Relaxed structures: P63/mmc MoTe2(0001) on F-43m AgI(110)

11 cells of MoTe2(0001) on 4 of AgI(110), with [5-4-10] along [1-10]; the film is strained by +3.3% and −3.1% in the plane and +0.2% along its normal. The learned potential PET-MAD placed the film on the substrate, for up to three pairs of terminations. DFT then relaxed up to 6 Å on each side of the interface, with the rest of the substrate held and the rest of the film rigid, and the same atoms of each slab alone.

The interface (32 Ag, 32 I, 44 Mo and 88 Te atoms), relaxed in r2SCAN+rVV10:
196
Lattice="9.2098 0 0 0 13.0246 0 0 0 57.6" pbc="T T F"
I 4.21 1.716 6.647
I 8.815 1.716 6.647
I 4.21 8.228 6.647
I 8.815 8.228 6.647
Ag 1.869 2.559 7.977
Ag 6.474 2.559 7.977
Ag 1.869 9.072 7.977
Ag 6.474 9.072 7.977
Ag 0.273 0.201 8.873
Ag 4.878 0.201 8.873
Ag 0.273 6.713 8.873
Ag 4.878 6.713 8.873
I 2.484 5.031 9.154
I 7.089 5.031 9.154
I 2.484 11.543 9.154
I 7.089 11.543 9.154
I 0 1.628 11.353
I 4.605 1.628 11.353
Ag 2.302 3.256 11.353
Ag 6.907 3.256 11.353
I 0 8.14 11.353
I 4.605 8.14 11.353
Ag 2.302 9.768 11.353
Ag 6.907 9.768 11.353
Ag 0 0 13.655
Ag 4.605 0 13.655
I 2.302 4.884 13.655
I 6.907 4.884 13.655
Ag 0 6.512 13.655
Ag 4.605 6.512 13.655
I 2.302 11.396 13.655
I 6.907 11.396 13.655
I 0 1.628 15.957
I 4.605 1.628 15.957
Ag 2.302 3.256 15.957
Ag 6.907 3.256 15.957
I 0 8.14 15.957
I 4.605 8.14 15.957
Ag 2.302 9.768 15.957
Ag 6.907 9.768 15.957
Ag 0 0 18.26
Ag 4.605 0 18.26
I 2.302 4.884 18.26
I 6.907 4.884 18.26
Ag 0 6.512 18.26
Ag 4.605 6.512 18.26
I 2.302 11.396 18.26
I 6.907 11.396 18.26
I 0.184 8.349 20.382
I 4.396 1.638 20.541
Ag 1.951 3.18 20.473
Ag 2.744 9.804 20.541
Ag 6.699 3.222 20.584
Ag 6.952 9.744 20.584
I 8.983 1.5 20.685
I 4.765 7.951 20.764
Ag 0.452 5.709 21.185
Ag 4.165 12.178 21.897
I 2.54 4.725 22.738
I 7.367 4.977 22.665
I 1.701 11.306 22.673
I 6.696 11.503 22.747
Ag 4.902 6.182 23.132
Ag 8.924 0.285 23.346
Te 5.935 0.123 26.112
Te 0.072 1.256 26.058
Te 3.442 2.465 26.07
Te 6.753 3.631 26.099
Te 0.892 4.851 26.087
Te 4.298 6.061 26.071
Te 7.628 7.234 26.07
Te 1.766 8.414 26.071
Te 5.114 9.594 26.085
Te 8.478 10.758 26.106
Te 2.631 11.954 26.134
Mo 2.904 4.456 27.839
Mo 2.065 0.917 27.873
Mo 5.401 2.088 27.905
Mo 8.753 3.26 27.856
Mo 6.274 5.647 27.859
Mo 0.394 6.841 27.867
Mo 3.746 8.028 27.87
Mo 7.092 9.194 27.881
Mo 1.248 10.377 27.892
Mo 4.603 11.564 27.906
Mo 7.924 12.741 27.882
Te 0.921 4.841 29.637
Te 4.273 6.025 29.634
Te 5.956 0.113 29.695
Te 0.081 1.294 29.659
Te 3.414 2.496 29.668
Te 6.789 3.669 29.666
Te 7.627 7.21 29.665
Te 1.768 8.392 29.671
Te 5.114 9.572 29.681
Te 8.463 10.762 29.673
Te 2.603 11.964 29.68
Te 2.107 0.915 33.165
Te 5.455 2.099 33.165
Te 8.805 3.283 33.165
Te 2.944 4.467 33.165
Te 6.293 5.651 33.165
Te 0.432 6.835 33.165
Te 3.781 8.02 33.165
Te 7.13 9.204 33.165
Te 1.269 10.388 33.165
Te 4.618 11.572 33.165
Te 7.967 12.756 33.165
Mo 5.986 0.121 34.96
Mo 0.126 1.305 34.96
Mo 3.475 2.489 34.96
Mo 6.824 3.673 34.96
Mo 0.963 4.857 34.96
Mo 4.312 6.041 34.96
Mo 7.661 7.225 34.96
Mo 1.8 8.41 34.96
Mo 5.149 9.594 34.96
Mo 8.498 10.778 34.96
Mo 2.637 11.962 34.96
Te 2.103 0.915 36.756
Te 5.452 2.099 36.756
Te 8.801 3.283 36.756
Te 2.94 4.467 36.756
Te 6.289 5.651 36.756
Te 0.428 6.835 36.756
Te 3.777 8.019 36.756
Te 7.126 9.203 36.756
Te 1.265 10.387 36.756
Te 4.614 11.572 36.756
Te 7.963 12.755 36.756
Te 5.978 0.117 40.293
Te 0.117 1.301 40.293
Te 3.466 2.485 40.293
Te 6.815 3.669 40.293
Te 0.955 4.853 40.293
Te 4.304 6.037 40.293
Te 7.653 7.221 40.293
Te 1.792 8.405 40.293
Te 5.141 9.589 40.293
Te 8.49 10.773 40.293
Te 2.629 11.957 40.293
Mo 2.096 0.911 42.089
Mo 5.445 2.095 42.089
Mo 8.794 3.279 42.089
Mo 2.933 4.463 42.089
Mo 6.282 5.647 42.089
Mo 0.421 6.832 42.089
Mo 3.77 8.016 42.089
Mo 7.119 9.2 42.089
Mo 1.259 10.384 42.089
Mo 4.608 11.568 42.089
Mo 7.957 12.752 42.089
Te 5.979 0.118 43.884
Te 0.118 1.302 43.884
Te 3.467 2.486 43.884
Te 6.816 3.67 43.884
Te 0.955 4.854 43.884
Te 4.304 6.038 43.884
Te 7.653 7.222 43.884
Te 1.792 8.406 43.884
Te 5.141 9.59 43.884
Te 8.49 10.774 43.884
Te 2.63 11.958 43.884
Te 2.146 0.945 47.373
Te 5.495 2.13 47.373
Te 8.844 3.313 47.373
Te 2.983 4.498 47.373
Te 6.332 5.682 47.373
Te 0.471 6.866 47.373
Te 3.82 8.05 47.373
Te 7.169 9.234 47.373
Te 1.308 10.418 47.373
Te 4.658 11.602 47.373
Te 8.007 12.786 47.373
Mo 6.023 0.15 49.165
Mo 0.162 1.335 49.165
Mo 3.511 2.518 49.165
Mo 6.86 3.703 49.165
Mo 1 4.887 49.165
Mo 4.348 6.071 49.165
Mo 7.698 7.255 49.165
Mo 1.837 8.439 49.165
Mo 5.186 9.623 49.165
Mo 8.535 10.807 49.165
Mo 2.674 11.991 49.165
Te 2.143 0.945 50.956
Te 5.492 2.129 50.956
Te 8.841 3.313 50.956
Te 2.98 4.497 50.956
Te 6.329 5.682 50.956
Te 0.468 6.865 50.956
Te 3.817 8.05 50.956
Te 7.166 9.234 50.956
Te 1.306 10.418 50.956
Te 4.654 11.602 50.956
Te 8.004 12.786 50.956

The strained slab of P63/mmc MoTe2(0001) alone (44 Mo and 88 Te atoms), relaxed in r2SCAN+rVV10:
132
Lattice="9.2098 0 0 0 13.0246 0 0 0 38.4" pbc="T T F"
Te 5.957 0.096 6.769
Te 0.095 1.282 6.769
Te 3.445 2.465 6.769
Te 6.793 3.649 6.769
Te 0.932 4.833 6.769
Te 4.281 6.018 6.768
Te 7.63 7.201 6.769
Te 1.769 8.386 6.769
Te 5.119 9.569 6.769
Te 8.469 10.753 6.77
Te 2.607 11.938 6.768
Mo 2.073 0.895 8.559
Mo 5.423 2.079 8.559
Mo 8.771 3.264 8.559
Mo 2.911 4.447 8.559
Mo 6.259 5.631 8.559
Mo 0.398 6.815 8.559
Mo 3.748 8 8.559
Mo 7.097 9.183 8.559
Mo 1.235 10.368 8.559
Mo 4.584 11.552 8.559
Mo 7.935 12.735 8.56
Te 5.955 0.098 10.352
Te 0.094 1.282 10.352
Te 3.442 2.466 10.351
Te 6.793 3.65 10.351
Te 0.931 4.835 10.352
Te 4.279 6.018 10.352
Te 7.628 7.202 10.351
Te 1.767 8.387 10.351
Te 5.117 9.57 10.351
Te 8.466 10.755 10.351
Te 2.604 11.939 10.351
Te 2.104 0.922 13.841
Te 5.453 2.107 13.841
Te 8.802 3.291 13.841
Te 2.941 4.475 13.841
Te 6.29 5.659 13.841
Te 0.43 6.843 13.841
Te 3.779 8.027 13.841
Te 7.128 9.211 13.841
Te 1.267 10.395 13.841
Te 4.616 11.579 13.841
Te 7.965 12.763 13.841
Mo 5.984 0.128 15.636
Mo 0.123 1.312 15.636
Mo 3.472 2.497 15.636
Mo 6.821 3.681 15.636
Mo 0.961 4.865 15.636
Mo 4.31 6.049 15.636
Mo 7.659 7.233 15.636
Mo 1.798 8.417 15.636
Mo 5.147 9.601 15.636
Mo 8.496 10.785 15.636
Mo 2.635 11.969 15.636
Te 2.1 0.922 17.432
Te 5.449 2.106 17.432
Te 8.798 3.29 17.432
Te 2.938 4.474 17.432
Te 6.287 5.659 17.432
Te 0.426 6.843 17.432
Te 3.775 8.027 17.432
Te 7.124 9.211 17.432
Te 1.263 10.395 17.432
Te 4.612 11.579 17.432
Te 7.961 12.763 17.432
Te 5.976 0.124 20.97
Te 0.115 1.308 20.97
Te 3.464 2.492 20.97
Te 6.813 3.676 20.97
Te 0.952 4.86 20.97
Te 4.301 6.044 20.97
Te 7.65 7.228 20.97
Te 1.79 8.412 20.97
Te 5.139 9.596 20.97
Te 8.488 10.781 20.97
Te 2.627 11.965 20.97
Mo 2.094 0.919 22.765
Mo 5.443 2.103 22.765
Mo 8.792 3.287 22.765
Mo 2.931 4.471 22.765
Mo 6.28 5.655 22.765
Mo 0.419 6.839 22.765
Mo 3.768 8.023 22.765
Mo 7.117 9.207 22.765
Mo 1.256 10.391 22.765
Mo 4.605 11.575 22.765
Mo 7.954 12.759 22.765
Te 5.976 0.125 24.56
Te 0.116 1.309 24.56
Te 3.465 2.493 24.56
Te 6.814 3.677 24.56
Te 0.953 4.861 24.56
Te 4.302 6.045 24.56
Te 7.651 7.229 24.56
Te 1.79 8.413 24.56
Te 5.139 9.598 24.56
Te 8.488 10.781 24.56
Te 2.627 11.966 24.56
Te 2.143 0.953 28.049
Te 5.492 2.137 28.049
Te 8.841 3.321 28.049
Te 2.981 4.505 28.049
Te 6.33 5.689 28.049
Te 0.469 6.873 28.049
Te 3.818 8.057 28.049
Te 7.167 9.241 28.049
Te 1.306 10.425 28.049
Te 4.655 11.609 28.049
Te 8.004 12.793 28.049
Mo 6.021 0.158 29.842
Mo 0.16 1.342 29.842
Mo 3.509 2.526 29.842
Mo 6.858 3.71 29.842
Mo 0.997 4.894 29.842
Mo 4.346 6.078 29.842
Mo 7.695 7.262 29.842
Mo 1.835 8.446 29.842
Mo 5.184 9.63 29.842
Mo 8.533 10.814 29.842
Mo 2.672 11.998 29.842
Te 2.14 0.953 31.632
Te 5.489 2.137 31.632
Te 8.838 3.321 31.632
Te 2.978 4.505 31.632
Te 6.327 5.689 31.632
Te 0.466 6.873 31.632
Te 3.815 8.057 31.632
Te 7.164 9.241 31.632
Te 1.303 10.425 31.632
Te 4.652 11.609 31.632
Te 8.001 12.793 31.632
